Relaxed point defects in SnZn2SiAs4 (I-42m)

Each is one defect in a periodic cell, named by the atoms that it adds and removes. Nearby atoms may have rearranged, and its site needn't be the most stable one. Unless it was free, the lattice is the bulk crystal's, which may come from another functional.

One As vacancy (As23Si6Sn6Zn12, charge -3), relaxed in r2SCAN+rVV10:
47
Lattice="2.8405 -8.5214 -5.6918 2.8405 8.5214 -5.6918 8.5214 -2.8405 5.6918" pbc="T T T"
Zn 5.679 -2.746 -8.528
Zn 8.077 0.465 -8.437
Zn 6.162 2.343 -8.394
As 9.855 -1.13 -7.253
As 6.991 -4.325 -7.18
As 4.549 4.174 -7.229
As 4.469 -1.193 -7.111
Sn 8.156 2.441 -6.012
Si 5.915 0.249 -5.767
Si 5.705 -5.642 -5.692
Sn 2.894 -2.819 -5.715
Sn 8.504 -2.773 -5.67
Si 11.336 0.011 -5.678
Sn 2.891 2.816 -5.672
Si 5.689 5.637 -5.673
As 10.001 1.302 -4.278
As 7.027 4.319 -4.296
As 6.972 -6.975 -4.208
As 4.354 -4.431 -4.196
As 10.07 -4.345 -4.214
As 6.941 -1.294 -4.186
As 12.719 -1.269 -4.199
As 4.396 1.277 -4.177
As 4.413 7.045 -4.212
Zn 11.406 2.693 -2.858
Zn 5.67 2.891 -2.869
Zn 8.397 5.737 -2.871
Zn 8.495 -5.623 -2.821
Zn 5.72 -2.909 -2.828
Zn 11.414 -2.824 -2.824
Zn 2.829 -0.021 -2.836
Zn 8.55 -0.042 -2.848
As 9.826 4.144 -1.553
As 9.82 -7.202 -1.486
As 4.154 -1.565 -1.484
As 1.543 1.543 -1.478
As 7.222 1.551 -1.504
As 7.158 -4.208 -1.381
As 9.833 -1.555 -1.435
Si 8.492 -2.888 0.008
Sn 5.679 0 -0.004
Si 8.531 2.865 -0.013
Sn 11.339 5.664 0.002
As 9.819 -4.19 1.495
As 7.215 -1.533 1.496
As 9.855 1.57 1.469
Zn 8.532 0.024 2.847

One As vacancy (As23Si6Sn6Zn12, charge +1), relaxed in r2SCAN+rVV10:
47
Lattice="2.8405 -8.5214 -5.6918 2.8405 8.5214 -5.6918 8.5214 -2.8405 5.6918" pbc="T T T"
Zn 5.69 -2.839 -8.503
As 7.01 -4.352 -7.158
As 4.497 -1.19 -7.189
As 10.023 -1.289 -7.149
As 4.353 4.315 -7.126
Sn 8.186 2.501 -5.912
Si 5.694 -5.666 -5.709
Sn 2.886 -2.77 -5.747
Si 5.696 5.634 -5.674
Sn 8.527 -2.844 -5.643
Si 5.749 0.051 -5.581
As 9.992 1.349 -4.288
As 7.01 4.289 -4.27
As 7.039 -6.915 -4.222
As 4.459 -4.279 -4.249
As 10.099 -4.349 -4.174
As 7.039 -1.279 -4.157
As 12.65 -1.305 -4.237
As 4.384 1.296 -4.167
As 4.343 6.958 -4.237
Zn 5.887 -8.664 -3.108
Zn 2.69 -5.407 -3.128
Zn 11.351 2.81 -2.857
Zn 8.48 5.651 -2.864
Zn 8.544 -5.616 -2.795
Zn 11.377 -2.8 -2.792
Zn 2.815 -0.045 -2.802
Zn 8.605 0.026 -2.802
Zn 5.694 2.872 -2.816
Zn 5.731 -2.838 -2.744
As 9.853 -7.197 -1.499
As 4.14 -1.549 -1.465
As 7.231 1.541 -1.471
As 1.548 1.555 -1.497
As 9.822 4.143 -1.493
As 7.119 -4.261 -1.41
As 9.775 -1.593 -1.436
Si 8.513 -8.469 -0.003
Si 8.446 -2.909 0.038
Sn 11.321 -0.065 0.041
Sn 5.702 -0.011 -0.001
Si 8.531 2.846 0.023
As 9.839 -4.171 1.473
As 7.199 -1.549 1.513
As 9.841 1.543 1.505
Zn 8.519 0.004 2.838
Sn 8.523 -2.832 5.653

One As vacancy (As23Si6Sn6Zn12, charge -1), relaxed in r2SCAN+rVV10:
47
Lattice="2.8405 -8.5214 -5.6918 2.8405 8.5214 -5.6918 8.5214 -2.8405 5.6918" pbc="T T T"
Zn 5.631 -2.835 -8.452
As 7.002 -4.373 -7.158
As 4.42 -1.254 -7.106
As 10.009 -1.333 -7.142
As 4.367 4.356 -7.124
Sn 8.237 2.53 -6.152
Si 5.86 0.179 -5.807
Si 5.689 -5.678 -5.689
Sn 2.849 -2.812 -5.711
Si 11.32 0.018 -5.667
Si 5.714 5.645 -5.656
Sn 8.474 -2.831 -5.609
Sn 2.866 2.791 -5.62
As 9.961 1.362 -4.323
As 7.049 4.26 -4.323
As 7.043 -6.927 -4.196
As 10.072 -4.365 -4.182
As 4.45 -4.32 -4.204
As 6.948 -1.257 -4.187
As 12.632 -1.334 -4.202
As 4.421 1.253 -4.179
As 4.334 6.948 -4.198
Zn 2.709 -5.469 -3.062
Zn 5.848 -8.636 -3.037
Zn 8.564 0.002 -2.871
Zn 11.323 2.789 -2.894
Zn 5.686 2.863 -2.871
Zn 8.465 5.625 -2.895
Zn 11.365 -2.863 -2.756
Zn 5.774 -2.809 -2.756
Zn 2.85 -0.013 -2.836
Zn 8.54 -5.604 -2.745
As 9.819 -7.235 -1.456
As 4.145 -1.537 -1.452
As 1.539 1.535 -1.474
As 7.234 1.549 -1.491
As 9.825 4.136 -1.488
As 7.212 -4.146 -1.378
As 9.833 -1.512 -1.443
Si 8.524 -2.842 0.021
Sn 5.716 -0.002 -0.003
Si 8.524 2.841 0.023
As 9.828 -4.156 1.506
As 7.214 -1.543 1.515
As 9.837 1.535 1.505
Zn 8.509 0.005 2.865
Sn 8.516 -2.844 5.682

One As vacancy (As23Si6Sn6Zn12, charge -2, atomic moments summing to 0.5 μB), relaxed in r2SCAN+rVV10:
47
Lattice="2.8405 -8.5214 -5.6918 2.8405 8.5214 -5.6918 8.5214 -2.8405 5.6918" pbc="T T T"
Sn 5.674 0.004 -11.37
Zn 5.685 -2.766 -8.474
As 7.015 -4.328 -7.151
As 10.009 -1.307 -7.202
As 4.364 4.348 -7.166
As 4.529 -1.14 -7.094
Sn 7.914 2.195 -6.247
Si 5.705 -5.66 -5.701
Sn 2.898 -2.773 -5.745
Si 5.694 5.663 -5.659
Sn 8.509 -2.799 -5.609
Si 5.902 0.216 -5.61
Sn 2.868 2.805 -5.622
As 9.894 1.314 -4.417
As 7.015 4.202 -4.414
As 7.063 -6.922 -4.236
As 4.433 -4.325 -4.232
As 10.1 -4.34 -4.174
As 12.692 -1.27 -4.186
As 4.4 7.029 -4.176
As 6.976 -1.305 -4.103
As 4.373 1.276 -4.107
Zn 11.272 2.752 -2.967
Zn 8.445 5.598 -2.972
Zn 5.718 -8.387 -2.874
Zn 2.928 -5.615 -2.882
Zn 5.687 2.897 -2.853
Zn 8.514 -5.575 -2.762
Zn 11.423 -2.817 -2.779
Zn 2.793 -0.045 -2.821
Zn 8.603 -0.007 -2.839
Zn 5.765 -2.9 -2.734
As 9.833 -7.2 -1.484
As 4.144 -1.553 -1.476
As 1.535 1.543 -1.476
As 7.256 1.567 -1.498
As 9.829 4.146 -1.516
As 9.844 -1.543 -1.424
As 7.112 -4.27 -1.313
Si 8.516 -8.501 0.005
Si 8.476 -2.9 -0.022
Sn 5.715 -0.004 -0.03
Si 8.543 2.862 0.02
As 9.809 -4.183 1.477
As 7.22 -1.548 1.487
As 9.856 1.569 1.516
Zn 8.512 0.013 2.854

One Zn vacancy (As24Si6Sn6Zn11, charge -2), loosely relaxed in r2SCAN+rVV10:
47
Lattice="2.8405 -8.5214 -5.6918 2.8405 8.5214 -5.6918 8.5214 -2.8405 5.6918" pbc="T T T"
Zn 5.691 -2.811 -8.544
Zn 8.45 0.094 -8.456
As 6.8 1.442 -7.277
As 4.537 4.247 -7.288
As 6.989 -4.381 -7.189
As 4.367 -1.308 -7.164
As 10.037 -1.279 -7.179
Sn 8.462 2.786 -5.751
Sn 2.904 2.863 -5.759
Si 5.659 -5.632 -5.657
Sn 8.525 -2.849 -5.702
Si 5.733 0.011 -5.725
Si 5.616 5.673 -5.73
Sn 2.892 -2.897 -5.642
Sn 14.159 -2.774 -5.627
Si 11.377 -0.035 -5.64
As 6.99 -6.974 -4.213
As 10.087 -4.36 -4.205
As 6.968 -1.344 -4.205
As 4.378 1.283 -4.229
As 10.039 1.314 -4.211
As 6.981 4.391 -4.247
As 4.391 7.029 -4.211
As 4.226 -4.57 -4.113
As 12.809 -1.113 -4.097
Zn 5.604 -2.94 -2.926
Zn 11.445 -2.767 -2.913
Zn 5.687 2.838 -2.88
Zn 8.533 -5.674 -2.832
Zn 2.834 -0.011 -2.848
Zn 8.517 -0.023 -2.841
Zn 11.415 2.778 -2.766
Zn 8.5 5.682 -2.846
As 9.824 -7.216 -1.463
As 7.193 -4.146 -1.489
As 4.151 -1.556 -1.5
As 9.846 -1.554 -1.487
As 1.551 1.531 -1.47
As 7.211 1.534 -1.483
As 9.843 4.16 -1.477
Si 8.526 -2.856 -0.003
Sn 5.666 -0.014 -0.004
Si 8.535 2.845 0.001
As 9.819 -4.177 1.479
As 7.229 -1.536 1.485
As 9.855 1.524 1.459
Zn 8.536 0.006 2.867

One Zn vacancy (As24Si6Sn6Zn11, charge -1, atomic moments summing to 0.6 μB), relaxed in r2SCAN+rVV10:
47
Lattice="2.8405 -8.5214 -5.6918 2.8405 8.5214 -5.6918 8.5214 -2.8405 5.6918" pbc="T T T"
Zn 5.685 -2.815 -8.538
As 6.981 -4.376 -7.182
As 4.358 -1.301 -7.173
As 10.018 -1.276 -7.173
As 6.807 1.471 -7.245
As 4.532 4.219 -7.237
Si 5.654 -5.634 -5.661
Sn 2.887 -2.901 -5.659
Sn 8.513 -2.852 -5.693
Si 5.69 0.014 -5.71
Si 11.385 -0.037 -5.651
Sn 2.866 2.83 -5.719
Sn 8.493 2.826 -5.723
Si 5.669 5.668 -5.708
Sn 14.167 -2.769 -5.636
As 7.001 -6.96 -4.22
As 10.091 -4.355 -4.208
As 6.967 -1.323 -4.211
As 4.368 1.288 -4.202
As 10.033 1.288 -4.219
As 6.993 4.382 -4.208
As 4.373 7.009 -4.22
As 4.223 -4.561 -4.122
As 12.812 -1.118 -4.103
Zn 5.603 -2.934 -2.949
Zn 11.443 -2.761 -2.929
Zn 5.679 2.838 -2.857
Zn 5.619 -8.433 -2.84
Zn 8.54 -5.665 -2.835
Zn 2.825 -0.014 -2.837
Zn 8.513 -0.024 -2.833
Zn 11.419 2.767 -2.842
As 9.821 -7.219 -1.472
As 7.194 -4.136 -1.501
As 4.157 -1.558 -1.5
As 9.842 -1.562 -1.493
As 1.547 1.535 -1.47
As 7.212 1.533 -1.48
As 9.873 4.142 -1.474
Si 8.521 -2.861 -0.005
Sn 5.668 -0.014 -0.005
Si 8.533 2.842 0.001
As 9.838 -4.173 1.469
As 7.234 -1.533 1.479
As 9.848 1.533 1.471
Zn 5.681 -2.83 2.844
Zn 8.532 0.004 2.862

One Si vacancy (As24Si5Sn6Zn12, charge -4), loosely relaxed in r2SCAN+rVV10:
47
Lattice="2.8405 -8.5214 -5.6918 2.8405 8.5214 -5.6918 8.5214 -2.8405 5.6918" pbc="T T T"
Sn 5.674 0.002 -11.333
Zn 8.468 0.098 -8.46
Zn 5.791 2.79 -8.462
Zn 5.575 -2.766 -8.437
As 6.994 -4.35 -7.167
As 10.021 -1.321 -7.159
As 4.374 4.355 -7.161
As 4.552 -1.134 -6.987
As 6.841 1.155 -7.033
Sn 2.935 -2.762 -5.812
Sn 8.443 2.748 -5.812
Si 5.677 -5.651 -5.691
Si 11.344 -0.02 -5.67
Sn 8.448 -2.796 -5.571
Sn 2.895 2.776 -5.579
As 6.862 -1.19 -4.383
As 4.497 1.198 -4.372
As 6.99 -6.998 -4.234
As 4.363 -4.357 -4.219
As 10.08 -4.373 -4.213
As 12.658 -1.299 -4.158
As 10.024 1.288 -4.216
As 6.981 4.348 -4.236
As 4.385 6.982 -4.175
Zn 5.795 -2.789 -2.93
Zn 8.457 -0.142 -2.918
Zn 2.903 0.11 -2.929
Zn 5.556 2.788 -2.906
Zn 8.488 5.682 -2.852
Zn 8.528 -5.681 -2.843
Zn 11.441 -2.95 -2.74
As 7.228 1.542 -1.553
As 9.815 -7.227 -1.45
As 7.207 -4.147 -1.467
As 4.144 -1.541 -1.538
As 9.854 -1.526 -1.473
As 1.528 1.522 -1.473
As 9.836 4.149 -1.487
Sn 5.684 0.005 -0.067
Si 2.844 -2.832 -0.004
Si 8.547 -2.847 -0.008
Si 8.508 2.829 -0.011
As 9.853 -4.156 1.468
As 7.211 -1.534 1.46
As 9.832 1.556 1.472
Zn 8.534 -5.706 2.826
Zn 8.513 0.015 2.85

One Si vacancy (As24Si5Sn6Zn12, charge -2), loosely relaxed in r2SCAN+rVV10:
47
Lattice="2.8405 -8.5214 -5.6918 2.8405 8.5214 -5.6918 8.5214 -2.8405 5.6918" pbc="T T T"
Sn 5.686 0.005 -11.365
Zn 5.562 -2.724 -8.503
Zn 8.439 0.133 -8.467
Zn 5.821 2.744 -8.47
As 6.964 -4.323 -7.215
As 10.016 -1.29 -7.157
As 4.401 4.343 -7.169
As 4.555 -1.139 -6.904
As 6.809 1.139 -6.925
Sn 8.465 2.76 -5.808
Si 5.679 -5.658 -5.717
Si 11.36 -0.023 -5.655
Si 5.674 5.68 -5.675
Sn 8.442 -2.771 -5.63
Sn 2.92 2.759 -5.65
As 6.981 -6.978 -4.243
As 4.349 -4.377 -4.249
As 10.069 -4.373 -4.228
As 12.681 -1.328 -4.163
As 6.878 -1.21 -4.244
As 4.475 1.21 -4.232
As 10.045 1.306 -4.223
As 7.018 4.369 -4.24
As 4.381 7.009 -4.175
Zn 8.523 -5.679 -2.858
Zn 5.697 -2.835 -2.902
Zn 8.508 -0.055 -2.888
Zn 2.841 0.012 -2.91
Zn 5.658 2.846 -2.906
Zn 11.376 2.808 -2.854
Zn 11.465 -2.994 -2.778
Zn 8.495 5.703 -2.844
As 9.805 -7.244 -1.486
As 7.208 -4.139 -1.502
As 4.121 -1.552 -1.509
As 9.867 -1.563 -1.5
As 1.53 1.533 -1.507
As 7.229 1.549 -1.519
As 9.846 4.159 -1.5
Sn 11.41 -5.638 -0.121
Si 8.524 -2.845 -0.016
Sn 5.672 0.001 -0.047
Si 8.523 2.847 -0.03
As 9.826 -4.178 1.444
As 7.212 -1.525 1.457
As 9.851 1.551 1.46
Zn 8.523 0.022 2.818

One Si vacancy (As24Si5Sn6Zn12, charge -3, atomic moments summing to 0.6 μB), loosely relaxed in r2SCAN+rVV10:
47
Lattice="2.8405 -8.5214 -5.6918 2.8405 8.5214 -5.6918 8.5214 -2.8405 5.6918" pbc="T T T"
Sn 5.679 0.001 -11.349
Zn 5.567 -2.74 -8.464
Zn 8.454 0.113 -8.46
Zn 5.801 2.774 -8.466
As 6.973 -4.342 -7.196
As 10.02 -1.307 -7.163
As 4.386 4.354 -7.17
As 6.822 1.148 -6.989
As 4.55 -1.127 -6.943
Sn 2.913 -2.779 -5.814
Sn 8.454 2.75 -5.817
Si 5.678 -5.657 -5.702
Si 11.352 -0.023 -5.666
Si 5.677 5.684 -5.686
Sn 8.443 -2.783 -5.613
Sn 2.905 2.769 -5.634
As 6.876 -1.197 -4.305
As 4.475 1.214 -4.281
As 6.984 -6.991 -4.235
As 4.356 -4.368 -4.235
As 10.071 -4.372 -4.224
As 12.67 -1.311 -4.165
As 10.035 1.298 -4.224
As 7.005 4.359 -4.244
As 4.383 6.995 -4.175
Zn 8.526 -5.682 -2.851
Zn 5.747 -2.813 -2.914
Zn 8.491 -0.09 -2.895
Zn 2.865 0.049 -2.909
Zn 5.626 2.827 -2.901
Zn 11.371 2.813 -2.862
Zn 11.451 -2.97 -2.765
Zn 8.493 5.69 -2.847
As 9.81 -7.235 -1.468
As 7.208 -4.145 -1.486
As 9.858 -1.551 -1.492
As 4.136 -1.549 -1.519
As 1.527 1.528 -1.489
As 7.232 1.544 -1.528
As 9.839 4.151 -1.493
Sn 5.679 0.002 -0.052
Si 8.534 -2.848 -0.012
Si 8.519 2.836 -0.015
As 9.839 -4.169 1.455
As 7.212 -1.533 1.461
As 9.848 1.549 1.47
Zn 8.516 0.018 2.836

One Si vacancy (As24Si5Sn6Zn12, charge -1, atomic moments summing to 0.6 μB), relaxed in r2SCAN+rVV10:
47
Lattice="2.8405 -8.5214 -5.6918 2.8405 8.5214 -5.6918 8.5214 -2.8405 5.6918" pbc="T T T"
Zn 5.618 -2.753 -8.511
Zn 8.451 0.098 -8.48
Zn 5.759 2.793 -8.491
As 6.97 -4.347 -7.196
As 10.04 -1.29 -7.179
As 4.367 4.357 -7.183
As 4.563 -1.131 -6.982
As 6.803 1.163 -7.024
Sn 2.926 -2.78 -5.759
Sn 8.444 2.744 -5.776
Si 5.687 -5.678 -5.692
Sn 8.476 -2.783 -5.655
Sn 14.197 -2.843 -5.684
Si 11.365 -0.01 -5.672
Sn 2.883 2.784 -5.662
Si 5.668 5.663 -5.688
As 6.889 -1.231 -4.311
As 6.995 -6.981 -4.207
As 4.381 -4.369 -4.221
As 10.076 -4.368 -4.207
As 12.685 -1.304 -4.191
As 4.412 1.242 -4.243
As 10.034 1.295 -4.228
As 6.999 4.356 -4.233
As 4.388 7.003 -4.199
Zn 5.748 -2.819 -2.885
Zn 8.494 -0.062 -2.892
Zn 2.852 0.015 -2.864
Zn 5.651 2.832 -2.898
Zn 11.355 2.82 -2.856
Zn 8.496 5.688 -2.852
Zn 8.54 -5.675 -2.835
Zn 11.443 -2.904 -2.809
As 9.843 -7.22 -1.476
As 7.2 -4.169 -1.478
As 4.141 -1.564 -1.501
As 9.835 -1.57 -1.487
As 1.529 1.54 -1.495
As 7.22 1.536 -1.514
As 9.821 4.145 -1.497
Si 8.521 -2.872 0.007
Sn 5.673 -0.004 -0.026
Si 8.509 2.836 -0.02
As 9.843 -4.177 1.472
As 7.217 -1.537 1.47
As 9.844 1.559 1.478
Zn 8.529 0.019 2.824

One Sn vacancy (As24Si6Sn5Zn12, charge -4), loosely relaxed in r2SCAN+rVV10:
47
Lattice="2.8405 -8.5214 -5.6918 2.8405 8.5214 -5.6918 8.5214 -2.8405 5.6918" pbc="T T T"
Zn 5.781 -2.792 -8.665
Zn 8.436 -0.136 -8.668
Zn 5.569 2.778 -8.661
As 6.979 -4.367 -7.199
As 4.391 -1.307 -7.226
As 10.07 -1.252 -7.206
As 6.98 1.298 -7.249
As 4.406 4.357 -7.191
Si 5.643 -5.721 -5.776
Sn 8.56 -2.84 -5.752
Sn 2.85 -2.832 -5.705
Si 5.683 0.011 -5.728
Sn 8.498 2.815 -5.7
Si 11.399 -0.021 -5.622
Si 5.64 5.693 -5.612
As 12.791 -1.427 -4.475
As 4.22 7.097 -4.493
As 6.961 -6.981 -4.214
As 4.392 -4.383 -4.23
As 10.076 -4.384 -4.231
As 7 -1.301 -4.246
As 4.35 1.275 -4.212
As 10.073 1.339 -4.207
As 7.023 4.377 -4.195
Zn 11.445 -2.752 -2.972
Zn 8.528 -5.679 -2.866
Zn 5.676 -2.83 -2.854
Zn 5.686 2.826 -2.857
Zn 8.533 0.01 -2.847
Zn 2.769 0.082 -2.713
Zn 11.283 2.897 -2.725
Zn 8.595 5.569 -2.691
As 9.824 -7.212 -1.484
As 7.216 -4.145 -1.48
As 4.125 -1.567 -1.473
As 9.848 -1.56 -1.498
As 7.2 1.507 -1.462
As 1.395 1.407 -1.252
As 9.991 4.263 -1.222
Si 8.575 2.869 -0.065
Si 8.528 -2.838 0.029
Sn 5.659 -0.034 0.023
Sn 11.359 0.015 -0.009
As 9.835 -4.145 1.513
As 7.216 -1.558 1.53
As 9.8 1.515 1.489
Zn 8.613 -0.065 2.948

One Sn vacancy (As24Si6Sn5Zn12, charge -3, atomic moments summing to 0.6 μB), loosely relaxed in r2SCAN+rVV10:
47
Lattice="2.8405 -8.5214 -5.6918 2.8405 8.5214 -5.6918 8.5214 -2.8405 5.6918" pbc="T T T"
Zn 5.752 -2.801 -8.651
Zn 8.451 -0.108 -8.674
As 6.969 -4.371 -7.207
As 4.387 -1.305 -7.218
As 10.062 -1.282 -7.232
As 6.992 1.291 -7.231
As 4.378 4.368 -7.203
Si 5.637 -5.729 -5.773
Sn 8.541 -2.845 -5.755
Sn 2.849 -2.833 -5.703
Si 5.674 0.011 -5.715
Sn 8.514 2.81 -5.698
Si 5.659 5.691 -5.643
As 4.249 7.063 -4.452
As 12.732 -1.374 -4.384
As 6.972 -6.98 -4.223
As 4.398 -4.377 -4.23
As 10.06 -4.386 -4.239
As 7.002 -1.3 -4.247
As 4.342 1.282 -4.203
As 10.098 1.32 -4.201
As 7.025 4.365 -4.203
Zn 2.779 -5.718 -2.943
Zn 8.526 -5.681 -2.869
Zn 5.681 -2.827 -2.858
Zn 11.404 -2.795 -2.944
Zn 8.53 0.013 -2.856
Zn 5.681 2.829 -2.857
Zn 2.75 0.084 -2.714
Zn 11.275 2.93 -2.744
Zn 8.613 5.558 -2.726
As 9.851 -7.215 -1.513
As 7.216 -4.153 -1.486
As 4.135 -1.553 -1.481
As 9.837 -1.549 -1.501
As 7.207 1.517 -1.473
As 1.357 1.379 -1.2
As 10.009 4.306 -1.172
Si 8.571 2.873 -0.061
Si 8.553 -8.533 -0.003
Si 8.528 -2.846 0.016
Sn 5.675 -0.03 0.023
Sn 11.357 0.011 -0.006
As 9.834 -4.14 1.507
As 7.231 -1.564 1.519
As 9.803 1.515 1.482
Zn 8.643 -0.09 2.932

One interstitial As atom (As25Si6Sn6Zn12, charge +1), relaxed in r2SCAN+rVV10:
49
Lattice="2.8405 -8.5214 -5.6918 2.8405 8.5214 -5.6918 8.5214 -2.8405 5.6918" pbc="T T T"
Zn 5.685 -2.878 -8.54
As 6.985 -4.42 -7.218
As 4.334 -1.401 -7.199
As 10.023 -1.359 -7.182
As 4.255 4.453 -7.179
As 7.063 1.018 -7.084
As 6.234 3.184 -6.413
Si 5.689 -5.712 -5.737
Sn 8.495 -2.911 -5.704
Si 5.619 -0.188 -5.659
Si 11.37 -0.073 -5.715
As 4.408 -4.374 -4.28
As 10.077 -4.414 -4.253
As 12.63 -1.449 -4.278
As 4.403 1.289 -4.258
As 7.022 -6.969 -4.244
As 6.957 -1.429 -4.177
As 10.096 1.149 -4.182
As 4.361 6.97 -4.205
As 7.064 4.415 -4.072
Zn 2.823 -5.742 -3.17
Zn 5.793 -8.581 -2.984
Zn 8.56 -5.699 -2.864
Zn 8.467 -0.074 -2.852
Zn 2.876 0.003 -2.871
Zn 5.653 -2.924 -2.766
Zn 11.344 -2.917 -2.832
Zn 5.702 2.804 -2.838
As 9.795 -7.285 -1.509
As 7.32 -4.124 -1.501
As 9.829 -1.572 -1.521
As 4.172 -1.52 -1.486
As 1.543 1.504 -1.516
As 7.235 1.503 -1.508
As 9.861 4.072 -1.515
Sn 11.321 -5.751 -0.054
Sn 0.039 -0.066 -0.054
Si 2.896 -2.769 0.038
Si 8.574 -2.833 -0.001
Sn 5.718 -0.01 -0.008
Sn 11.296 -0.035 -0.01
Si 8.535 2.796 -0.018
Sn 5.931 -5.623 0.088
As 9.878 -4.155 1.452
As 7.261 -1.538 1.47
As 9.823 1.526 1.488
Zn 8.454 -5.648 2.657
Zn 8.539 -0.011 2.848
Zn 5.797 -2.789 2.923

One interstitial As atom (As25Si6Sn6Zn12, charge +3), loosely relaxed in r2SCAN+rVV10:
49
Lattice="2.8405 -8.5214 -5.6918 2.8405 8.5214 -5.6918 8.5214 -2.8405 5.6918" pbc="T T T"
Zn 5.625 -2.877 -8.409
Zn 8.465 0.162 -8.36
As 4.302 4.296 -7.276
As 4.394 -1.243 -7.169
As 6.971 -4.392 -7.129
As 10.052 -1.314 -7.05
As 6.916 1.411 -7.103
Si 5.581 5.598 -5.835
Sn 2.902 -8.456 -5.683
Si 5.637 -5.666 -5.671
Sn 2.867 -2.792 -5.699
Sn 8.461 -2.906 -5.608
Si 5.693 0.009 -5.648
As 6.994 -6.988 -4.246
As 10.073 -4.383 -4.18
As 4.369 -4.344 -4.215
As 6.993 -1.282 -4.174
As 12.651 -1.317 -4.227
As 4.408 1.336 -4.197
As 10.064 1.271 -4.238
As 6.909 4.358 -4.249
As 4.338 6.86 -4.212
Zn 2.838 -5.669 -2.921
Zn 2.834 0.044 -2.873
Zn 8.508 -5.678 -2.837
Zn 5.663 -2.826 -2.846
Zn 11.35 -2.83 -2.828
Zn 8.551 -0.008 -2.841
Zn 5.643 2.847 -2.767
As 7.333 1.645 -1.563
As 9.877 -7.154 -1.518
As 7.221 -4.11 -1.52
As 4.111 -1.519 -1.528
As 9.831 -1.524 -1.487
As 1.552 1.558 -1.499
As 9.984 4.088 -1.415
Sn 5.744 0.117 -0.172
Si 8.651 -8.419 0.008
Sn 5.767 -5.648 -0.021
Si 8.539 -2.842 -0.027
Sn 11.359 -0.029 -0.002
Si 8.558 2.872 0.036
As 7.242 -1.441 1.409
As 9.844 -4.109 1.457
As 9.87 1.541 1.478
As 4.22 -1.554 1.734
Zn 8.562 -5.689 2.745
Zn 8.555 0.041 2.866
Zn 5.942 -2.848 3.054

One interstitial As atom (As25Si6Sn6Zn12, charge -1), loosely relaxed in r2SCAN+rVV10:
49
Lattice="2.8405 -8.5214 -5.6918 2.8405 8.5214 -5.6918 8.5214 -2.8405 5.6918" pbc="T T T"
Zn 5.683 -2.788 -8.509
Zn 5.651 2.84 -8.55
As 4.364 -1.268 -7.17
As 6.962 1.289 -7.2
As 4.33 4.375 -7.201
As 6.956 -4.321 -7.128
As 9.929 -1.406 -7.138
Si 11.3 -0.053 -5.739
Si 5.639 0.03 -5.681
Si 5.587 -5.541 -5.64
Sn 8.455 -2.836 -5.554
As 12.645 -1.296 -4.257
As 10.02 1.283 -4.254
As 6.919 4.35 -4.299
As 6.848 -6.81 -4.218
As 10.052 -4.401 -4.156
As 4.302 -4.286 -4.179
As 6.885 -1.255 -4.158
As 4.328 1.318 -4.203
As 4.34 7.009 -4.241
Zn 5.689 -8.52 -2.899
Zn 11.375 -2.818 -2.858
Zn 2.756 0.008 -2.88
Zn 8.476 0.017 -2.857
Zn 11.332 2.819 -2.892
Zn 5.614 2.889 -2.852
Zn 8.505 -5.701 -2.84
Zn 5.643 -2.815 -2.804
Zn 8.376 5.521 -2.811
As 9.797 -7.313 -1.586
As 7.217 -4.135 -1.516
As 4.049 -1.524 -1.54
As 9.812 -1.518 -1.527
As 7.216 1.617 -1.536
As 9.778 4.072 -1.465
As 1.588 1.582 -1.405
Sn 5.408 0.26 -0.216
Sn 5.665 -5.686 -0.057
Sn 11.336 -5.725 -0.073
Si 8.604 -2.925 -0.059
Si 2.78 -2.81 -0.034
Sn 11.329 0.01 -0.01
Si 8.49 2.822 0.05
As 9.874 -4.238 1.434
As 9.833 1.554 1.496
As 7.856 -2.138 1.945
As 5.957 -0.622 2.024
Zn 8.652 -0.003 2.847
Sn 8.493 -2.83 5.636

One interstitial As atom (As25Si6Sn6Zn12, charge -3), loosely relaxed in r2SCAN+rVV10:
49
Lattice="2.8405 -8.5214 -5.6918 2.8405 8.5214 -5.6918 8.5214 -2.8405 5.6918" pbc="T T T"
Zn 8.357 0.06 -8.61
Zn 5.615 2.776 -8.551
Zn 5.641 -2.804 -8.493
As 10.326 -1.004 -7.627
As 4.316 4.336 -7.187
As 7.006 -4.275 -7.135
As 4.327 -1.297 -7.109
As 6.89 1.254 -7.11
Sn 8.683 -2.664 -5.793
Si 5.773 -5.65 -5.706
Sn 8.499 2.798 -5.717
Si 5.629 5.671 -5.735
Si 5.632 -0.035 -5.604
Sn 2.927 -2.747 -5.358
As 12.599 -1.352 -4.269
As 10.065 1.268 -4.27
As 6.931 4.348 -4.26
As 4.317 6.973 -4.257
As 4.441 -4.519 -4.168
As 10 -4.404 -4.204
As 6.933 -1.355 -4.171
As 4.342 1.296 -4.144
As 6.791 -6.697 -3.954
Zn 8.466 0.068 -2.893
Zn 11.328 2.838 -2.866
Zn 8.494 5.53 -2.868
Zn 5.607 -2.922 -2.836
Zn 11.3 -2.889 -2.827
Zn 2.74 0.069 -2.786
Zn 5.615 2.886 -2.804
Zn 8.574 -5.594 -2.689
As 3.985 -1.607 -1.571
As 9.766 -1.497 -1.506
As 7.168 1.578 -1.509
As 7.173 -4.118 -1.415
As 1.532 1.657 -1.434
As 9.728 4.021 -1.427
As 9.987 -6.979 -1.271
Sn 6.279 -0.791 -0.473
Si 8.616 -8.44 -0.087
Si 8.366 -2.69 0.002
Sn 11.337 -0.052 0.004
Si 8.438 2.762 0.063
As 9.72 -4.02 1.526
As 9.839 1.525 1.495
As 5.942 0.242 1.846
As 7.762 -2.033 2.108
Zn 8.449 0.179 2.901
Sn 8.489 -2.851 5.595
